Relaxed surfaces of AgLaO2 (R-3m)

Miller indices refer to the conventional cell with roughly a = 3.8 Å, c = 18.4 Å. A slab's termination, or an adsorbate's site, needn't be the most stable one. Unless it was free, the lattice is the bulk crystal's, which may come from another functional.

A (01-12) slab (5 Ag, 5 La and 10 O atoms), relaxed in r2SCAN+rVV10:
20
Lattice="3.8049 0 0 0 6.5147 0 0 0 29.4188" pbc="T T F"
O 0 2.293 8.056
La 1.902 1.097 8.563
Ag 0 4.192 8.744
O 0 6.169 9.21
O 1.902 1.272 10.892
Ag 1.902 3.205 11.546
La 0 6.425 11.599
O 1.902 5.099 12.292
O 0 0.158 14.024
Ag 0 2.07 14.709
La 1.902 5.327 14.709
O 0 3.983 15.395
O 1.902 5.556 17.127
La 0 4.23 17.819
Ag 1.902 0.935 17.873
O 1.902 2.869 18.527
O 0 4.486 20.209
Ag 0 6.463 20.675
La 1.902 3.044 20.856
O 0 1.847 21.363

A (01-12) slab (7 Ag, 7 La and 14 O atoms), relaxed in r2SCAN+rVV10 with the first 6 atoms held:
28
Lattice="3.8049 0 0 0 6.5147 0 0 0 35.6231" pbc="T T F"
O 0 3.983 15.394
O 1.902 5.561 17.126
Ag 1.902 0.959 17.812
La 0 4.216 17.812
O 1.902 2.872 18.497
O 0 4.45 20.229
O 0 2.293 8.056
La 1.902 1.097 8.563
Ag 0 4.192 8.744
O 0 6.169 9.21
O 1.902 1.272 10.892
Ag 1.902 3.205 11.546
La 0 6.425 11.599
O 1.902 5.099 12.292
O 0 0.158 14.024
Ag 0 2.07 14.709
La 1.902 5.327 14.709
La 1.902 3.105 20.914
Ag 0 6.363 20.914
O 0 1.76 21.599
O 1.902 3.334 23.331
La 0 2.008 24.024
Ag 1.902 5.227 24.077
O 1.902 0.646 24.731
O 0 2.263 26.413
Ag 0 4.241 26.879
La 1.902 0.822 27.06
O 0 6.14 27.567
